Relaxed structures: Pm-3m RuAl(110) on I4/mcm Mo5Si3(110)

8 cells of RuAl(110) on 3 of Mo5Si3(110), with [1-12] along [1-1-1]; the film is strained by +0.6% and −1.0% in the plane and +0.3% along its normal. The learned potential PET-MAD placed the film on the substrate, for up to three pairs of terminations. DFT then relaxed up to 6 Å on each side of the interface, with the rest of the substrate held and the rest of the film rigid, and the same atoms of each slab alone.

The interface (48 Al, 60 Mo, 48 Ru and 36 Si atoms), relaxed in r2SCAN+rVV10:
192
Lattice="-2.446 6.8119 0 -12.2299 -6.8119 0 0 0 38.4" pbc="T T F"
Si -13.458 0.002 6.725
Si -11.011 0.005 6.718
Si -8.566 0.002 6.725
Si -6.119 0.005 6.718
Si -3.674 0.002 6.725
Si -1.227 0.005 6.718
Si -12.229 -3.405 7.74
Si -7.337 -3.405 7.74
Si -4.891 3.407 7.74
Mo -9.782 -4.747 7.753
Mo -9.786 -2.057 7.753
Mo -4.894 -2.057 7.753
Mo -7.336 2.065 7.753
Mo -2.444 2.065 7.753
Mo -2.448 4.755 7.753
Mo -12.233 -5.776 8.73
Mo -12.229 -1.035 8.732
Mo -7.337 -1.035 8.732
Mo -2.445 -1.035 8.732
Mo -9.787 1.036 8.73
Mo -4.895 1.036 8.73
Mo -11.012 -3.405 10.126
Mo -8.561 -3.407 10.127
Mo -6.12 -3.405 10.126
Si -9.782 -1.106 10.113
Si -4.89 -1.106 10.113
Si -12.234 1.108 10.113
Si -7.342 1.108 10.113
Si -2.45 1.108 10.113
Mo -6.115 3.405 10.127
Mo -3.674 3.407 10.126
Mo -1.223 3.405 10.127
Si -2.444 5.706 10.113
Mo -12.23 -5.809 11.478
Mo -12.229 -1.002 11.478
Mo -7.337 -1.002 11.478
Mo -2.445 -1.002 11.478
Mo -9.784 1.003 11.478
Mo -4.892 1.003 11.478
Si -12.23 -3.406 12.386
Si -7.338 -3.406 12.386
Si -4.892 3.406 12.386
Mo -9.784 -4.764 12.511
Mo -9.784 -2.048 12.511
Mo -4.892 -2.048 12.511
Mo -7.338 2.048 12.511
Mo -2.446 2.048 12.511
Mo -2.446 4.764 12.511
Si -13.453 0 13.513
Si -11.007 0 13.513
Si -8.561 0 13.513
Si -6.115 0 13.513
Si -3.669 0 13.513
Si -1.223 0 13.513
Mo -12.228 -4.765 14.504
Mo -12.232 -2.047 14.504
Mo -7.346 -2.04 14.514
Mo -4.883 2.041 14.513
Mo -9.778 2.054 14.528
Mo -4.898 4.758 14.529
Si -9.789 -3.391 14.617
Si -7.338 3.407 14.628
Si -2.44 3.392 14.617
Mo -9.78 -0.99 15.576
Mo -4.878 -1.028 15.582
Mo -12.232 1.034 15.564
Mo -7.352 1.029 15.582
Mo -2.449 0.991 15.575
Mo -2.443 5.778 15.564
Si -12.23 -5.73 16.832
Si -12.231 -1.084 16.831
Mo -10.998 -3.398 16.899
Mo -8.572 -3.385 16.886
Mo -6.099 -3.368 16.915
Si -7.336 -1.066 16.872
Si -2.445 -1.126 16.888
Si -9.784 1.128 16.888
Si -4.891 1.068 16.872
Mo -6.13 3.37 16.914
Mo -3.657 3.387 16.887
Mo -1.231 3.398 16.899
Mo -9.884 -0.852 18.41
Mo -4.847 -0.938 18.44
Mo -7.383 0.942 18.438
Mo -2.344 0.852 18.41
Mo -12.334 0.954 18.358
Mo -2.339 5.857 18.364
Mo -12.283 -4.791 19.126
Mo -12.173 -2.022 19.125
Mo -9.784 2.158 19.146
Mo -4.891 4.657 19.145
Si -9.789 -3.311 19.209
Mo -7.396 -1.972 19.169
Mo -4.836 1.977 19.17
Si -2.44 3.309 19.21
Si -7.338 3.408 19.288
Ru -10.995 0.804 20.928
Ru -3.68 6.021 20.925
Al -13.452 0.004 21.01
Ru -10.933 -4.237 21.115
Ru -13.53 -2.564 21.112
Ru -8.53 -0.803 21.055
Al -6.115 0.004 21.076
Ru -3.699 0.814 21.056
Ru -6.107 -2.597 21.214
Ru -6.122 2.606 21.215
Al -8.506 -3.409 21.403
Al -10.896 -1.674 21.39
Al -3.739 -1.66 21.369
Al -8.489 1.671 21.37
Al -1.334 1.685 21.391
Al -3.724 3.42 21.403
Ru -12.179 -5.961 23.281
Al -9.747 -5.126 23.304
Al -12.23 -3.4 23.301
Al -7.345 -1.691 23.338
Ru -12.28 -0.84 23.281
Ru -4.923 -0.822 23.314
Al -9.796 0.009 23.313
Al -2.432 0.003 23.314
Ru -7.306 0.832 23.315
Al -4.884 1.703 23.339
Ru -9.77 2.54 23.349
Ru -4.906 4.283 23.349
Al -2.482 5.137 23.303
Ru -9.768 -2.543 23.36
Ru -2.461 2.555 23.36
Al -7.338 3.412 23.407
Ru -11.001 -4.247 25.419
Ru -13.459 -2.553 25.419
Ru -6.125 -2.548 25.449
Al -11.031 -1.693 25.43
Al -3.681 -1.688 25.439
Ru -8.568 -0.849 25.435
Al -13.453 0.006 25.438
Ru -11.006 0.844 25.43
Ru -3.661 0.86 25.436
Al -8.548 1.699 25.439
Al -1.198 1.704 25.43
Ru -6.105 2.559 25.449
Ru -3.669 5.979 25.43
Al -8.554 -3.416 25.456
Al -6.114 0.005 25.451
Al -3.675 3.427 25.456
Al -9.784 -5.103 27.538
Al -12.23 -3.4 27.538
Al -7.338 -1.697 27.538
Al -9.784 0.006 27.538
Al -2.446 0.006 27.538
Al -4.892 1.709 27.538
Al -7.338 3.412 27.538
Al -2.446 5.115 27.538
Ru -12.229 -5.954 27.553
Ru -9.783 -2.548 27.553
Ru -12.229 -0.845 27.553
Ru -4.891 -0.845 27.553
Ru -7.337 0.858 27.553
Ru -9.783 2.56 27.553
Ru -2.445 2.561 27.553
Ru -4.891 4.263 27.553
Ru -11.007 -4.255 29.625
Ru -13.453 -2.552 29.625
Ru -6.115 -2.552 29.625
Ru -8.561 -0.849 29.625
Ru -11.007 0.854 29.625
Ru -3.669 0.854 29.625
Ru -6.115 2.557 29.625
Ru -3.669 5.963 29.625
Al -8.562 -3.402 29.66
Al -11.008 -1.699 29.66
Al -3.67 -1.699 29.66
Al -13.454 0.004 29.66
Al -6.116 0.004 29.66
Al -8.562 1.707 29.66
Al -1.224 1.707 29.66
Al -3.67 3.41 29.66
Ru -12.23 -5.959 31.736
Al -9.784 -5.106 31.699
Al -12.23 -3.403 31.699
Ru -9.784 -2.553 31.736
Al -7.338 -1.7 31.699
Ru -12.23 -0.85 31.736
Ru -4.892 -0.85 31.736
Al -9.784 0.003 31.699
Al -2.446 0.003 31.699
Ru -7.338 0.853 31.736
Al -4.892 1.706 31.699
Ru -9.784 2.556 31.736
Ru -2.446 2.556 31.736
Al -7.338 3.409 31.699
Ru -4.892 4.259 31.736
Al -2.446 5.112 31.699

The strained slab of Pm-3m RuAl(110) alone (48 Al and 48 Ru atoms), relaxed in r2SCAN+rVV10:
96
Lattice="-2.446 6.8119 0 -12.2299 -6.8119 0 0 0 24" pbc="T T F"
Ru -11.005 -4.251 6.738
Ru -13.451 -2.547 6.738
Ru -6.112 -2.548 6.739
Ru -8.559 -0.845 6.738
Ru -11.005 0.858 6.738
Ru -3.667 0.859 6.738
Ru -6.113 2.562 6.739
Ru -3.667 5.968 6.738
Al -8.558 -3.399 6.767
Al -11.005 -1.696 6.767
Al -3.666 -1.696 6.767
Al -13.451 0.007 6.767
Al -6.113 0.007 6.767
Al -8.559 1.71 6.767
Al -1.221 1.71 6.767
Al -3.667 3.413 6.767
Al -9.782 -5.103 8.831
Al -12.228 -3.399 8.831
Al -7.336 -1.696 8.831
Al -9.782 0.006 8.831
Al -2.444 0.006 8.831
Al -4.89 1.709 8.831
Al -7.336 3.412 8.831
Al -2.444 5.115 8.831
Ru -12.228 -5.954 8.856
Ru -9.782 -2.548 8.856
Ru -12.228 -0.845 8.856
Ru -4.89 -0.845 8.856
Ru -7.336 0.858 8.856
Ru -9.782 2.561 8.856
Ru -2.444 2.561 8.856
Ru -4.89 4.264 8.856
Ru -11.005 -4.25 10.934
Ru -13.451 -2.547 10.934
Ru -6.113 -2.547 10.934
Ru -8.559 -0.844 10.934
Ru -11.005 0.859 10.934
Ru -3.667 0.859 10.934
Ru -6.113 2.562 10.934
Ru -3.667 5.968 10.934
Al -8.559 -3.399 10.951
Al -11.005 -1.696 10.951
Al -3.667 -1.696 10.951
Al -13.451 0.007 10.951
Al -6.113 0.007 10.951
Al -8.559 1.71 10.951
Al -1.221 1.71 10.951
Al -3.667 3.413 10.951
Al -9.782 -5.101 13.043
Al -12.228 -3.398 13.043
Al -7.336 -1.695 13.043
Al -9.782 0.008 13.043
Al -2.444 0.008 13.043
Al -4.89 1.711 13.043
Al -7.336 3.414 13.043
Al -2.444 5.117 13.043
Ru -12.227 -5.952 13.059
Ru -9.781 -2.546 13.059
Ru -12.227 -0.844 13.059
Ru -4.889 -0.843 13.059
Ru -7.335 0.859 13.059
Ru -9.781 2.562 13.059
Ru -2.443 2.562 13.059
Ru -4.889 4.265 13.059
Ru -11.005 -4.253 15.131
Ru -13.451 -2.55 15.131
Ru -6.114 -2.55 15.131
Ru -8.56 -0.847 15.131
Ru -11.005 0.856 15.131
Ru -3.668 0.856 15.131
Ru -6.114 2.559 15.131
Ru -3.668 5.965 15.131
Al -8.56 -3.4 15.165
Al -11.006 -1.697 15.165
Al -3.668 -1.697 15.165
Al -13.452 0.006 15.165
Al -6.114 0.006 15.165
Al -8.56 1.709 15.165
Al -1.222 1.709 15.165
Al -3.668 3.412 15.165
Ru -12.228 -5.957 17.241
Al -9.783 -5.104 17.205
Al -12.229 -3.401 17.205
Ru -9.782 -2.551 17.241
Al -7.337 -1.698 17.205
Ru -12.228 -0.848 17.241
Ru -4.89 -0.848 17.241
Al -9.783 0.005 17.205
Al -2.445 0.005 17.205
Ru -7.336 0.855 17.241
Al -4.891 1.708 17.205
Ru -9.782 2.558 17.241
Ru -2.444 2.558 17.241
Al -7.337 3.411 17.205
Ru -4.89 4.261 17.241
Al -2.445 5.114 17.205

The interface (48 Al, 60 Mo, 48 Ru and 36 Si atoms), relaxed in r2SCAN+rVV10:
192
Lattice="-2.446 6.8119 0 -12.2299 -6.8119 0 0 0 38.4" pbc="T T F"
Si -12.227 -3.405 6.824
Si -7.335 -3.405 6.824
Si -4.889 3.407 6.824
Mo -9.783 -4.629 7.03
Mo -9.78 -2.166 7.031
Mo -4.888 -2.166 7.031
Mo -7.337 2.183 7.03
Mo -2.445 2.183 7.03
Mo -2.442 4.646 7.031
Mo -12.227 -5.754 7.888
Mo -12.227 -1.052 7.889
Mo -7.335 -1.052 7.889
Mo -2.443 -1.052 7.889
Mo -9.781 1.058 7.888
Mo -4.889 1.058 7.888
Mo -13.44 -3.406 9.236
Mo -11.02 -3.403 9.236
Mo -8.548 -3.406 9.236
Mo -6.128 -3.403 9.236
Si -9.784 -1.098 9.242
Si -4.892 -1.098 9.242
Si -12.233 1.102 9.24
Si -7.341 1.102 9.24
Si -2.449 1.102 9.24
Mo -6.102 3.406 9.236
Mo -3.682 3.409 9.236
Si -2.446 5.714 9.242
Mo -12.229 -5.803 10.575
Mo -12.228 -1.006 10.574
Mo -7.336 -1.006 10.574
Mo -2.444 -1.006 10.574
Mo -9.783 1.009 10.575
Mo -4.891 1.009 10.575
Si -12.231 -3.405 11.527
Si -7.339 -3.405 11.527
Si -4.893 3.407 11.527
Mo -9.783 -4.761 11.617
Mo -9.782 -2.049 11.618
Mo -4.89 -2.049 11.618
Mo -7.337 2.051 11.617
Mo -2.445 2.051 11.617
Mo -2.444 4.763 11.618
Si -13.453 0 12.623
Si -11.007 0 12.623
Si -8.561 0 12.623
Si -6.115 0 12.623
Si -3.669 0 12.623
Si -1.223 0 12.623
Mo -12.23 -4.764 13.626
Mo -12.23 -2.048 13.626
Mo -7.338 -2.048 13.626
Mo -9.784 2.048 13.626
Mo -4.892 2.048 13.626
Mo -4.892 4.764 13.626
Si -9.784 -3.406 13.751
Si -7.338 3.406 13.751
Si -2.446 3.406 13.751
Mo -9.763 -1.003 14.646
Mo -12.236 0.989 14.648
Mo -2.468 1.003 14.646
Mo -2.44 5.823 14.649
Mo -4.893 -0.989 14.666
Mo -7.337 0.989 14.665
Si -12.237 -5.671 16.02
Si -7.328 -1.154 16.044
Si -12.224 -1.142 16.02
Si -2.47 -1.107 16.042
Si -9.761 1.106 16.042
Si -4.902 1.153 16.044
Mo -8.547 3.393 16.016
Mo -6.129 3.418 16.016
Mo -10.99 -3.415 16.055
Mo -8.567 -3.443 16.057
Mo -3.663 3.442 16.057
Mo -1.24 3.414 16.055
Mo -9.756 -1.13 17.32
Mo -12.227 1.003 17.32
Mo -2.474 1.127 17.32
Mo -2.45 5.806 17.32
Mo -4.903 -1.01 17.377
Mo -7.328 1.009 17.377
Mo -12.18 -4.718 18.443
Mo -12.281 -2.097 18.443
Si -7.338 3.405 18.363
Si -9.787 -3.481 18.501
Mo -7.283 -2.267 18.472
Mo -9.7 1.996 18.459
Mo -4.948 2.265 18.472
Si -2.444 3.478 18.501
Mo -4.977 4.813 18.459
Si -11.006 -0.092 19.248
Si -1.225 0.089 19.248
Si -8.553 -0.233 19.302
Si -13.454 -0.002 19.28
Si -6.116 -0.001 19.345
Si -3.679 0.23 19.302
Ru -9.802 -5.029 20.478
Ru -2.429 5.024 20.478
Ru -7.339 3.403 20.738
Ru -12.231 -3.409 20.866
Ru -7.35 -1.474 20.999
Ru -4.882 1.469 21
Al -7.34 -4.064 21.108
Al -9.812 -2.443 21.149
Al -2.42 2.438 21.149
Al -4.892 4.059 21.107
Ru -2.41 -0.181 21.176
Ru -9.822 0.175 21.177
Al -12.244 -5.865 21.264
Al -12.218 -0.952 21.264
Al -4.863 -1.013 21.377
Al -7.368 1.006 21.378
Al -11.009 -4.233 23.132
Ru -8.577 -3.365 23.131
Al -13.453 -2.585 23.132
Ru -3.655 3.359 23.131
Al -6.13 -2.532 23.218
Ru -11.009 -1.69 23.229
Ru -13.454 -0.003 23.161
Ru -1.223 1.684 23.228
Al -6.102 2.526 23.219
Ru -3.634 -1.798 23.267
Al -8.569 -0.81 23.27
Ru -6.116 -0.003 23.289
Al -3.663 0.804 23.27
Al -11.053 0.902 23.268
Ru -8.598 1.792 23.267
Al -3.626 5.904 23.268
Al -12.229 -5.975 25.331
Ru -9.812 -5.093 25.301
Ru -12.231 -3.409 25.303
Al -9.782 -2.551 25.327
Ru -7.349 -1.704 25.338
Al -12.233 -0.844 25.331
Ru -9.791 0.018 25.343
Ru -2.441 -0.025 25.343
Ru -4.884 1.697 25.338
Al -2.45 2.544 25.327
Al -9.82 2.576 25.347
Ru -7.339 3.402 25.346
Al -4.859 4.229 25.347
Ru -2.42 5.086 25.301
Al -4.886 -0.866 25.354
Al -7.346 0.859 25.354
Al -11.008 -4.261 27.432
Ru -8.561 -3.409 27.447
Al -13.454 -2.558 27.432
Al -6.116 -2.558 27.432
Ru -11.007 -1.706 27.447
Ru -3.669 -1.706 27.447
Al -8.562 -0.855 27.432
Ru -13.453 -0.003 27.447
Ru -6.115 -0.003 27.447
Al -11.008 0.848 27.432
Al -3.67 0.848 27.432
Ru -8.561 1.7 27.447
Ru -1.223 1.7 27.447
Al -6.116 2.551 27.432
Ru -3.669 3.403 27.447
Al -3.67 5.957 27.432
Ru -9.786 -5.115 29.519
Ru -12.232 -3.412 29.519
Ru -7.34 -1.709 29.519
Ru -9.786 -0.006 29.519
Ru -2.448 -0.006 29.519
Ru -4.894 1.697 29.519
Ru -7.34 3.4 29.519
Ru -2.448 5.103 29.519
Al -12.232 -5.965 29.553
Al -9.786 -2.559 29.553
Al -12.232 -0.857 29.553
Al -4.894 -0.857 29.553
Al -7.34 0.847 29.553
Al -9.786 2.549 29.553
Al -2.448 2.55 29.553
Al -4.894 4.253 29.553
Al -11.009 -4.263 31.593
Ru -8.562 -3.413 31.63
Al -13.455 -2.56 31.593
Al -6.117 -2.56 31.593
Ru -11.008 -1.71 31.63
Ru -3.67 -1.71 31.63
Al -8.563 -0.857 31.593
Ru -13.454 -0.007 31.63
Ru -6.116 -0.007 31.63
Al -11.009 0.846 31.593
Al -3.671 0.846 31.593
Ru -8.562 1.696 31.63
Ru -1.224 1.696 31.63
Al -6.117 2.549 31.593
Ru -3.67 3.399 31.63
Al -3.671 5.955 31.593

The interface (48 Al, 60 Mo, 48 Ru and 36 Si atoms), relaxed in r2SCAN+rVV10:
192
Lattice="-2.446 6.8119 0 -12.2299 -6.8119 0 0 0 38.4" pbc="T T F"
Si -11.011 0 6.538
Si -6.119 0 6.538
Si -1.227 0 6.538
Si -12.22 -3.41 7.424
Si -7.329 -3.41 7.424
Si -4.883 3.402 7.424
Mo -9.757 -4.761 7.487
Mo -9.808 -2.048 7.49
Mo -4.916 -2.048 7.49
Mo -7.311 2.051 7.487
Mo -2.419 2.051 7.487
Mo -2.47 4.764 7.49
Mo -12.13 -5.793 8.401
Mo -12.327 -1.023 8.406
Mo -7.435 -1.023 8.406
Mo -2.543 -1.023 8.406
Mo -9.684 1.019 8.401
Mo -4.792 1.019 8.401
Mo -13.442 -3.414 9.789
Mo -11.017 -3.397 9.793
Mo -8.55 -3.414 9.789
Mo -6.125 -3.397 9.793
Si -9.813 -1.108 9.799
Si -4.921 -1.108 9.799
Si -12.201 1.111 9.798
Si -7.309 1.111 9.798
Si -2.417 1.111 9.798
Mo -6.105 3.398 9.789
Mo -3.679 3.414 9.793
Si -2.475 5.704 9.799
Mo -12.231 -5.81 11.139
Mo -12.229 -1 11.139
Mo -7.337 -1 11.139
Mo -2.445 -1 11.139
Mo -9.785 1.002 11.139
Mo -4.893 1.002 11.139
Si -12.23 -3.406 12.056
Si -7.338 -3.406 12.056
Si -4.892 3.406 12.056
Mo -9.784 -4.764 12.181
Mo -9.784 -2.048 12.181
Mo -4.892 -2.048 12.181
Mo -7.338 2.048 12.181
Mo -2.446 2.048 12.181
Mo -2.446 4.764 12.181
Si -13.453 0 13.183
Si -11.007 0 13.183
Si -8.561 0 13.183
Si -6.115 0 13.183
Si -3.669 0 13.183
Si -1.223 0 13.183
Mo -12.23 -4.764 14.185
Mo -12.23 -2.048 14.185
Mo -7.338 -2.048 14.185
Mo -9.784 2.048 14.185
Mo -4.892 2.048 14.185
Mo -4.892 4.764 14.185
Si -9.781 -3.399 14.32
Si -7.341 3.4 14.319
Si -2.447 3.407 14.287
Mo -9.78 -0.985 15.225
Mo -4.87 -1.027 15.227
Mo -12.25 1.027 15.225
Mo -7.34 0.986 15.222
Mo -2.441 0.984 15.23
Mo -2.448 5.83 15.234
Mo -3.655 3.371 16.548
Mo -1.237 3.444 16.546
Si -12.176 -5.614 16.611
Mo -8.577 -3.385 16.617
Mo -11.001 -3.345 16.602
Si -7.323 -1.153 16.578
Si -2.496 -1.194 16.614
Si -12.244 -1.057 16.591
Si -4.876 1.06 16.587
Si -9.794 1.154 16.577
Mo -6.122 3.347 16.602
Mo -8.544 3.385 16.617
Mo -2.369 0.998 17.816
Mo -2.525 5.826 17.824
Mo -9.851 -0.944 17.88
Mo -7.265 0.945 17.876
Mo -4.921 -1.139 17.997
Mo -12.192 1.143 17.994
Si -2.445 3.413 18.832
Mo -12.305 -4.453 19.015
Si -9.794 -3.255 19.004
Mo -7.315 -2.061 18.959
Mo -12.306 -1.875 18.951
Mo -4.818 1.862 18.951
Mo -9.802 2.048 18.959
Si -7.339 3.256 19.007
Mo -4.833 4.433 19.016
Si -3.443 -0.236 19.698
Si -8.548 -0.001 19.736
Si -13.643 0.241 19.703
Ru -9.73 -1.756 20.928
Ru -7.342 1.753 20.924
Ru -2.408 3.411 21.149
Ru -7.301 -3.396 21.239
Ru -12.124 -0.124 21.331
Ru -4.937 0.143 21.339
Ru -12.133 -5.229 21.42
Al -9.706 -4.349 21.439
Al -4.897 -2.451 21.438
Ru -4.926 5.241 21.412
Al -12.177 -2.666 21.485
Al -4.881 2.679 21.483
Al -7.218 -0.891 21.562
Al -9.843 0.907 21.57
Al -2.339 0.958 21.581
Al -2.486 5.863 21.593
Al -8.537 -2.545 23.429
Al -8.516 2.558 23.434
Al -10.92 -6.006 23.547
Ru -10.94 -3.434 23.468
Ru -13.39 -1.727 23.506
Ru -6.084 -1.702 23.535
Al -10.942 -0.885 23.501
Al -3.688 -0.795 23.546
Ru -8.528 0.006 23.462
Al -6.114 0.897 23.506
Ru -10.972 1.715 23.54
Ru -3.663 1.739 23.501
Al -1.198 2.566 23.526
Ru -6.114 3.446 23.469
Al -3.627 4.257 23.526
Ru -1.192 0.006 23.581
Ru -12.192 -5.113 25.62
Al -9.757 -4.258 25.634
Ru -7.305 -3.4 25.595
Al -12.183 -2.568 25.614
Al -4.852 -2.542 25.633
Ru -9.739 -1.71 25.596
Al -7.319 -0.837 25.619
Ru -12.175 -0.014 25.627
Ru -4.879 0.025 25.627
Al -9.735 0.849 25.621
Al -2.436 0.872 25.634
Ru -7.314 1.722 25.597
Al -4.87 2.578 25.613
Ru -2.412 3.412 25.625
Ru -4.862 5.123 25.62
Al -2.389 5.952 25.634
Al -10.973 -5.954 27.718
Ru -10.972 -3.399 27.734
Al -8.527 -2.548 27.718
Ru -13.418 -1.696 27.734
Ru -6.08 -1.696 27.734
Al -10.973 -0.845 27.718
Al -3.635 -0.845 27.718
Ru -8.526 0.007 27.734
Ru -1.188 0.007 27.734
Al -6.081 0.858 27.718
Ru -10.972 1.71 27.734
Ru -3.634 1.71 27.734
Al -8.527 2.561 27.718
Al -1.189 2.561 27.718
Ru -6.08 3.413 27.734
Al -3.635 4.264 27.718
Ru -12.197 -5.105 29.806
Al -9.751 -4.253 29.84
Ru -7.305 -3.402 29.806
Al -12.197 -2.55 29.84
Al -4.859 -2.55 29.84
Ru -9.751 -1.699 29.806
Al -7.305 -0.847 29.84
Ru -12.197 0.004 29.806
Ru -4.859 0.004 29.806
Al -9.751 0.856 29.84
Al -2.413 0.856 29.84
Ru -7.305 1.706 29.806
Al -4.859 2.559 29.84
Ru -2.413 3.41 29.806
Ru -4.859 5.113 29.806
Al -2.413 5.965 29.84
Al -10.974 -5.957 31.88
Ru -10.973 -3.403 31.917
Al -8.528 -2.551 31.88
Ru -13.419 -1.7 31.917
Ru -6.081 -1.7 31.917
Al -10.974 -0.848 31.88
Al -3.636 -0.848 31.88
Ru -8.527 0.003 31.917
Ru -1.189 0.003 31.917
Al -6.082 0.855 31.88
Ru -10.973 1.706 31.917
Ru -3.635 1.706 31.917
Al -8.528 2.558 31.88
Al -1.19 2.558 31.88
Ru -6.081 3.409 31.917
Al -3.636 4.261 31.88
